Relaxed surfaces of Be2Au4O8F3H3 (P21/m)

Miller indices refer to the conventional cell with roughly a = 6.7 Å, b = 6.7 Å, c = 11.0 Å, beta = 106.8°. A slab's termination, or an adsorbate's site, needn't be the most stable one. Unless it was free, the lattice is the bulk crystal's, which may come from another functional.

A (001) slab (24 Au, 12 Be, 18 F, 18 H and 48 O atoms), relaxed in r2SCAN+rVV10 with the first 52 atoms held:
120
Lattice="6.7197 0 0 0 6.7894 0 0 0 43.933" pbc="T T F"
H 3.382 5.019 16.293
H 6.698 5.019 16.293
F 1.68 2.73 16.519
F 0.453 0.591 17.029
F 2.907 0.591 17.029
Be 5.04 3.489 17.2
Be 1.68 1.472 17.324
F 3.812 4.37 17.495
F 6.267 4.37 17.495
F 5.04 2.231 18.005
H 0.022 6.732 18.231
H 3.338 6.732 18.231
H 1.68 3.833 18.65
O 1.68 1.889 19.015
O 1.68 4.732 19.059
O 3.713 6.645 19.172
O 6.366 6.645 19.172
Au 0.005 1.579 20.087
Au 3.355 1.579 20.087
Au 3.377 4.937 20.117
Au 6.703 4.937 20.117
O 5.04 1.275 21.138
O 0.294 3.256 21.117
O 3.066 3.256 21.117
O 5.04 5.241 21.168
Be 1.68 3.244 21.964
Be 5.04 6.678 21.969
O 1.68 1.858 22.795
O 1.68 4.681 22.765
O 3.654 6.666 22.816
O 6.426 6.666 22.816
Au 3.365 1.553 23.846
Au 6.715 1.553 23.846
Au 0.017 4.985 23.816
Au 3.343 4.985 23.816
O 0.353 3.277 24.761
O 3.006 3.277 24.761
O 5.04 1.243 24.918
O 5.04 5.19 24.874
H 5.04 6.089 25.283
H 3.382 3.191 25.702
H 6.698 3.191 25.702
F 1.68 0.902 25.928
F 0.453 5.552 26.438
F 2.907 5.552 26.438
Be 5.04 1.661 26.609
Be 1.68 6.433 26.733
F 3.812 2.542 26.904
F 6.267 2.542 26.904
F 5.04 0.403 27.414
H 0.022 4.903 27.64
H 3.338 4.903 27.64
F 0.413 2.808 7.743
F 2.947 2.808 7.743
F 1.68 5.102 7.762
Be 1.68 3.587 8.062
H 0.083 1.973 8.785
H 3.277 1.973 8.785
H 1.68 5.874 8.798
O 1.68 6.632 9.587
O 3.689 1.736 9.724
O 6.391 1.736 9.724
O 1.68 3.682 9.768
Au 0.002 0.011 10.65
Au 3.358 0.011 10.65
Au 0.004 3.415 10.748
Au 3.356 3.415 10.748
O 5.04 0.309 11.697
O 0.288 5.133 11.711
O 3.072 5.133 11.711
O 5.04 3.119 11.775
Be 1.68 5.109 12.548
Be 5.04 1.708 12.553
O 3.653 1.703 13.404
O 6.426 1.703 13.404
O 1.68 3.707 13.374
O 1.68 6.53 13.36
Au 0.016 0.028 14.41
Au 3.344 0.028 14.41
Au 3.365 3.386 14.431
Au 6.715 3.386 14.431
O 0.352 5.106 15.351
O 3.008 5.106 15.351
O 5.04 0.23 15.467
O 5.04 3.07 15.505
H 5.04 1.131 15.873
H 1.68 2.002 28.06
O 1.68 0.062 28.428
O 1.68 2.903 28.466
O 3.712 4.816 28.582
O 6.368 4.816 28.582
Au 3.376 3.104 29.523
Au 6.704 3.104 29.523
Au 0.005 6.536 29.502
Au 3.355 6.536 29.502
O 0.294 1.43 30.529
O 3.066 1.43 30.529
O 5.04 3.392 30.573
O 5.04 6.215 30.559
Be 1.68 1.425 31.38
Be 5.04 4.813 31.385
O 1.68 0.013 32.158
O 1.68 2.824 32.236
O 3.648 4.789 32.222
O 6.432 4.789 32.222
Au 3.364 6.507 33.185
Au 6.716 6.507 33.185
Au 3.362 3.122 33.284
Au 6.718 3.122 33.284
O 0.329 1.396 34.209
O 3.031 1.396 34.209
O 5.04 6.24 34.165
O 5.04 3.29 34.346
H 3.443 1.16 35.148
H 6.637 1.16 35.148
H 5.04 4.048 35.135
Be 5.04 6.335 35.871
F 3.773 0.324 36.19
F 6.306 0.324 36.19
F 5.04 4.82 36.171
